Relaxed structures from a DFT study of gaseous SiMeBr3; name: tribromo(methyl)silane

They can include metastable forms and fragments. An ion may have rearranged or come apart. Learned potentials proposed many of the starting structures.

The cation of SiMeBr3 (3 Br, 1 C, 3 H and 1 Si atoms, charge +1, doublet), relaxed in ωB97X-D3(BJ):
8
pbc="F F F"
Si -0.141 0.224 -0.653
C 0.527 -0.188 0.993
H 1.471 -0.726 0.874
H 0.724 0.737 1.543
H -0.178 -0.804 1.554
Br -2.308 0.861 -0.625
Br 1.029 1.414 -1.982
Br -1.123 -1.517 -1.704

The anion of SiMeBr3 (3 Br, 1 C, 3 H and 1 Si atoms, charge -1, doublet), relaxed in ωB97X-D3(BJ):
8
pbc="F F F"
Si -0.222 0.045 -0.934
C 0.441 -0.184 0.814
H 1.385 -0.734 0.77
H 0.622 0.791 1.271
H -0.274 -0.754 1.41
Br -2.166 1.209 -0.583
Br 1.302 1.867 -1.558
Br -1.088 -2.24 -1.19
